Relaxed crystal structures

CsNi2Si2 (I4/mmm), relaxed in r2SCAN:
{"group": "I4/mmm", "cell": {"a": 3.859, "c": 14.928}, "sites": [["Cs", "2a", 0, 0, 0], ["Ni", "4d", 0, 0.5, 0.25], ["Si", "4e", 0, 0, 0.3276]]}

CsPt2Si2 (I4/mmm), relaxed in r2SCAN:
{"group": "I4/mmm", "cell": {"a": 4.085, "c": 14.967}, "sites": [["Cs", "2a", 0, 0, 0], ["Pt", "4d", 0, 0.5, 0.25], ["Si", "4e", 0, 0, 0.3364]]}

CsPt2Si2 (Fmmm), relaxed in r2SCAN:
{"group": "Fmmm", "cell": {"a": 5.537, "b": 6.292, "c": 14.691}, "sites": [["Cs", "4a", 0, 0, 0], ["Pt", "8f", 0.25, 0.25, 0.25], ["Si", "8i", 0, 0, 0.3317]]}

CsLaIr4Si4 (P4/mmm), relaxed in r2SCAN:
{"group": "P4/mmm", "cell": {"a": 4.126, "c": 12.387}, "sites": [["Cs", "1a", 0, 0, 0], ["La", "1d", 0.5, 0.5, 0.5], ["Ir", "4i", 0, 0.5, 0.2952], ["Si", "2h", 0.5, 0.5, 0.1987], ["Si", "2g", 0, 0, 0.3906]]}

CsLaRh4Si4 (P4/mmm), relaxed in r2SCAN:
{"group": "P4/mmm", "cell": {"a": 4.126, "c": 12.387}, "sites": [["Cs", "1a", 0, 0, 0], ["La", "1d", 0.5, 0.5, 0.5], ["Rh", "4i", 0, 0.5, 0.2945], ["Si", "2h", 0.5, 0.5, 0.2029], ["Si", "2g", 0, 0, 0.3911]]}

CsYIr4Si4 (P4/mmm), relaxed in r2SCAN:
{"group": "P4/mmm", "cell": {"a": 4.093, "c": 12.17}, "sites": [["Cs", "1a", 0, 0, 0], ["Y", "1d", 0.5, 0.5, 0.5], ["Ir", "4i", 0, 0.5, 0.3021], ["Si", "2h", 0.5, 0.5, 0.2026], ["Si", "2g", 0, 0, 0.4001]]}

CsIrPtSi2 (I-4m2), relaxed in r2SCAN:
{"group": "I-4m2", "cell": {"a": 4.012, "c": 15.177}, "sites": [["Cs", "2a", 0, 0, 0], ["Ir", "2c", 0, 0.5, 0.25], ["Pt", "2d", 0, 0.5, 0.75], ["Si", "4e", 0, 0, 0.3357]]}

KIrPtSi2 (I-4m2), relaxed in r2SCAN:
{"group": "I-4m2", "cell": {"a": 4.024, "c": 12.675}, "sites": [["K", "2a", 0, 0, 0], ["Ir", "2c", 0, 0.5, 0.25], ["Pt", "2d", 0, 0.5, 0.75], ["Si", "4e", 0, 0, 0.3518]]}

CsThIr4Si4 (P4/mmm), relaxed in r2SCAN:
{"group": "P4/mmm", "cell": {"a": 4.123, "c": 12.224}, "sites": [["Cs", "1a", 0, 0, 0], ["Th", "1d", 0.5, 0.5, 0.5], ["Ir", "4i", 0, 0.5, 0.2981], ["Si", "2h", 0.5, 0.5, 0.1995], ["Si", "2g", 0, 0, 0.3982]]}

CsLaOs4Si4 (P4/mmm), relaxed in PBEsol:
{"group": "P4/mmm", "cell": {"a": 4.152, "c": 11.976}, "sites": [["Cs", "1a", 0, 0, 0], ["La", "1d", 0.5, 0.5, 0.5], ["Os", "4i", 0, 0.5, 0.2919], ["Si", "2h", 0.5, 0.5, 0.1988], ["Si", "2g", 0, 0, 0.3912]]}

CsNdIr4Si4 (P4/mmm), relaxed in r2SCAN:
{"group": "P4/mmm", "cell": {"a": 4.113, "c": 12.285}, "sites": [["Cs", "1a", 0, 0, 0], ["Nd", "1d", 0.5, 0.5, 0.5], ["Ir", "4i", 0, 0.5, 0.2982], ["Si", "2h", 0.5, 0.5, 0.2008], ["Si", "2g", 0, 0, 0.3954]]}

CsNdIr4Si4 (P4/nmm), relaxed in r2SCAN:
{"group": "P4/nmm", "origin": 2, "cell": {"a": 4.103, "c": 24.624}, "sites": [["Cs", "2c", 0.25, 0.25, 0.1464], ["Nd", "2c", 0.25, 0.25, 0.6007], ["Ir", "2a", 0.75, 0.25, 0], ["Ir", "2b", 0.75, 0.25, 0.5], ["Ir", "4f", 0.75, 0.25, 0.2951], ["Si", "2c", 0.25, 0.25, 0.9536], ["Si", "2c", 0.25, 0.25, 0.7534], ["Si", "2c", 0.25, 0.25, 0.3438], ["Si", "2c", 0.25, 0.25, 0.4484]]}

CsNdIr4Si4 (P4mm), relaxed in r2SCAN:
{"group": "P4mm", "cell": {"a": 4.101, "c": 12.446}, "sites": [["Cs", "1a", 0, 0, 0], ["Nd", "1b", 0.5, 0.5, 0.5001], ["Ir", "2c", 0.5, 0, 0.2967], ["Ir", "1a", 0, 0, 0.5977], ["Ir", "1b", 0.5, 0.5, 0.7979], ["Si", "1b", 0.5, 0.5, 0.2018], ["Si", "1a", 0, 0, 0.3968], ["Si", "2c", 0.5, 0, 0.7057]]}

CsLaIr4Si4 (P4/nmm), relaxed in r2SCAN:
{"group": "P4/nmm", "origin": 2, "cell": {"a": 4.116, "c": 24.836}, "sites": [["Cs", "2c", 0.25, 0.25, 0.1445], ["La", "2c", 0.25, 0.25, 0.6025], ["Ir", "2a", 0.75, 0.25, 0], ["Ir", "2b", 0.75, 0.25, 0.5], ["Ir", "4f", 0.75, 0.25, 0.2922], ["Si", "2c", 0.25, 0.25, 0.9541], ["Si", "2c", 0.25, 0.25, 0.7556], ["Si", "2c", 0.25, 0.25, 0.3402], ["Si", "2c", 0.25, 0.25, 0.4494]]}

CsLaIr4Si4 (P4/nmm), relaxed in r2SCAN:
{"group": "P4/nmm", "origin": 2, "cell": {"a": 4.151, "c": 24.466}, "sites": [["Cs", "2c", 0.25, 0.25, 0.1459], ["La", "2c", 0.25, 0.25, 0.6006], ["Ir", "2a", 0.75, 0.25, 0], ["Si", "2b", 0.75, 0.25, 0.5], ["Ir", "4f", 0.75, 0.25, 0.2944], ["Si", "2c", 0.25, 0.25, 0.9541], ["Si", "2c", 0.25, 0.25, 0.7519], ["Si", "2c", 0.25, 0.25, 0.3457], ["Ir", "2c", 0.25, 0.25, 0.4476]]}
